Relaxed structures: Im-3m Nb(100) on P-1 HfZrO4(110) [baddeleyite (110)]

7 cells of Nb(100) on 2 of HfZrO4(110), with [01-2] along [1-10]; the film is strained by +2.5% and −1.6% in the plane and −0.4% along its normal. The learned potential PET-MAD placed the film on the substrate, for up to three pairs of terminations. DFT then relaxed up to 6 Å on each side of the interface, with the rest of the substrate held and the rest of the film rigid, and the same atoms of each slab alone.

The interface (Hf20Nb49O80Zr20), relaxed in r2SCAN+rVV10:
169
Lattice="0.8207 7.2366 0 -10.5893 0 0 0 0 43.2" pbc="T T F"
O -8.024 4.171 7.56
O -2.73 4.171 7.56
O -5.51 4.26 7.609
O -0.215 4.26 7.609
O -8.31 7.136 7.686
O -3.016 7.136 7.686
O -6.548 0.484 7.889
O -1.253 0.484 7.889
Zr -6.688 2.577 7.922
Zr -1.393 2.577 7.922
Hf -6.779 5.886 8.07
Hf -1.485 5.886 8.07
O -10.307 2.271 9.043
O -5.013 2.271 9.043
Hf -9.338 4.072 9.186
Hf -4.044 4.072 9.186
Zr -10.162 0.232 9.322
Zr -4.867 0.232 9.322
O -7.685 2.699 9.576
O -2.39 2.699 9.576
O -5.312 5.776 9.644
O -0.017 5.776 9.644
O -7.937 5.686 9.757
O -2.643 5.686 9.757
O -8.977 0.665 11.114
O -3.683 0.665 11.114
O -6.337 0.753 11.184
O -1.042 0.753 11.184
O -9.338 3.63 11.264
O -4.043 3.63 11.264
Zr -6.701 6.223 11.426
Zr -1.407 6.223 11.426
Hf -7.629 2.382 11.613
Hf -2.334 2.382 11.613
O -6.7 4.187 11.859
O -1.405 4.187 11.859
O -4.956 5.944 12.581
O 0.339 5.944 12.581
Hf -10.19 0.52 12.893
Hf -4.896 0.52 12.893
Zr -4.963 3.945 13.079
Zr 0.331 3.945 13.079
O -7.617 6.556 13.2
O -2.322 6.556 13.2
O -8.839 2.221 13.344
O -6.193 2.16 13.295
O -3.544 2.221 13.344
O -0.898 2.16 13.295
O -8.979 4.405 14.749
O -3.684 4.405 14.749
O -6.33 4.466 14.798
O -1.036 4.466 14.798
O -10.201 0.071 14.893
O -4.906 0.071 14.893
Zr -7.559 2.681 15.014
Zr -2.265 2.681 15.014
Hf -7.627 6.106 15.2
Hf -2.332 6.106 15.2
O -7.567 0.682 15.512
O -2.272 0.682 15.512
O -5.79 2.428 16.206
O -0.495 2.428 16.206
Hf -4.909 4.24 16.517
Hf 0.386 4.24 16.517
Zr -5.797 0.428 16.703
Zr -0.503 0.428 16.703
O -8.451 3.039 16.824
O -3.156 3.039 16.824
O -6.206 5.88 16.919
O -0.911 5.88 16.919
O -8.852 5.941 16.968
O -3.557 5.941 16.968
O -9.812 0.889 18.373
O -7.164 0.95 18.422
O -4.518 0.889 18.373
O -1.869 0.95 18.422
O -4.919 3.791 18.517
O 0.376 3.791 18.517
Zr -7.572 6.401 18.638
Zr -2.278 6.401 18.638
Hf -8.461 2.589 18.825
Hf -3.166 2.589 18.825
O -7.58 4.402 19.136
O -2.285 4.402 19.136
O -0.508 6.135 19.805
O -5.788 6.15 19.851
Hf -0.471 0.729 20.131
Hf -5.719 0.722 20.15
Zr -5.803 4.141 20.328
Zr -0.542 4.135 20.298
O -8.474 6.768 20.402
O -3.123 6.772 20.5
O -9.704 2.43 20.578
O -7.029 2.361 20.574
O -4.377 2.443 20.633
O -1.77 2.356 20.582
O -9.809 4.611 21.917
O -7.191 4.65 21.997
O -0.482 0.295 22.103
O -4.541 4.597 22.052
O -1.904 4.623 22.057
O -5.695 0.312 22.151
Zr -8.461 2.937 22.248
Zr -3.131 2.873 22.379
Hf -8.501 6.363 22.384
Hf -3.192 6.319 22.547
O -8.453 0.954 22.65
O -3.16 0.902 22.966
O -1.309 2.63 23.687
O -6.809 2.729 23.721
Hf -0.419 4.475 23.651
Hf -5.858 4.571 23.718
Zr -6.758 0.654 23.856
Zr -1.299 0.536 24.026
O -7.141 6.156 24.009
O -9.338 3.223 24.133
O -9.684 6.127 24.087
O -4.057 3.226 24.224
O -1.726 5.995 24.169
O -4.522 6.111 24.277
Nb 0 2.558 25.832
Nb -7.711 3.126 25.795
Nb -3.536 1.617 25.883
Nb -8.558 6.304 25.892
Nb -4.143 4.309 26.067
Nb -1.418 5.638 26.273
Nb -5.111 7.059 26.274
Nb -8.404 1.198 27.43
Nb -0.975 0.347 27.476
Nb -5.326 2.304 27.644
Nb -9.673 4.431 27.567
Nb -6.488 5.255 27.605
Nb -2.188 3.394 27.672
Nb -3.29 6.523 27.897
Nb 0.02 2.332 29.186
Nb -7.51 3.319 29.204
Nb -8.588 6.474 29.173
Nb -6.322 0.258 29.333
Nb -3.095 1.368 29.307
Nb -4.333 4.364 29.346
Nb -1.089 5.473 29.31
Nb -0.978 0.271 30.89
Nb -8.425 1.304 30.89
Nb -5.282 2.338 30.89
Nb -2.139 3.372 30.89
Nb -9.586 4.406 30.89
Nb -6.443 5.439 30.89
Nb -3.3 6.473 30.89
Nb -6.271 0.272 32.547
Nb -3.129 1.306 32.547
Nb 0.014 2.34 32.547
Nb -7.432 3.373 32.547
Nb -4.29 4.407 32.547
Nb -1.147 5.441 32.547
Nb -8.593 6.475 32.547
Nb -0.979 0.269 34.203
Nb -8.425 1.303 34.203
Nb -5.282 2.337 34.203
Nb -2.14 3.37 34.203
Nb -9.586 4.404 34.203
Nb -6.443 5.438 34.203
Nb -3.301 6.472 34.203
Nb -6.274 0.265 35.658
Nb -3.131 1.299 35.658
Nb 0.012 2.333 35.658
Nb -7.435 3.367 35.658
Nb -4.292 4.401 35.658
Nb -1.15 5.434 35.658
Nb -8.596 6.468 35.658

The strained slab of Im-3m Nb(100) alone (Nb49), relaxed in r2SCAN+rVV10:
49
Lattice="0.8207 7.2366 0 -10.5893 0 0 0 0 23.04" pbc="T T F"
Nb -6.287 0.272 6.79
Nb -3.144 1.305 6.79
Nb -0.001 2.339 6.79
Nb -7.448 3.373 6.79
Nb -4.305 4.407 6.79
Nb -1.162 5.441 6.79
Nb -8.609 6.474 6.79
Nb -0.993 0.273 8.228
Nb -8.439 1.307 8.228
Nb -5.296 2.341 8.228
Nb -2.154 3.375 8.228
Nb -9.6 4.409 8.228
Nb -6.458 5.442 8.228
Nb -3.315 6.476 8.228
Nb -6.288 0.274 9.861
Nb -3.145 1.308 9.861
Nb -0.002 2.342 9.861
Nb -7.449 3.376 9.861
Nb -4.306 4.409 9.861
Nb -1.163 5.443 9.861
Nb -8.61 6.477 9.861
Nb -0.991 0.276 11.517
Nb -8.437 1.31 11.517
Nb -5.294 2.344 11.517
Nb -2.151 3.377 11.517
Nb -9.598 4.411 11.517
Nb -6.455 5.445 11.517
Nb -3.312 6.479 11.517
Nb -6.284 0.277 13.174
Nb -3.141 1.311 13.174
Nb 0.002 2.345 13.174
Nb -7.445 3.379 13.174
Nb -4.302 4.413 13.174
Nb -1.159 5.446 13.174
Nb -8.606 6.48 13.174
Nb -0.991 0.275 14.83
Nb -8.438 1.308 14.83
Nb -5.295 2.342 14.83
Nb -2.152 3.376 14.83
Nb -9.599 4.41 14.83
Nb -6.456 5.443 14.83
Nb -3.313 6.477 14.83
Nb -6.287 0.271 16.285
Nb -3.144 1.305 16.285
Nb -0.001 2.338 16.285
Nb -7.448 3.372 16.285
Nb -4.305 4.406 16.285
Nb -1.162 5.44 16.285
Nb -8.608 6.474 16.285
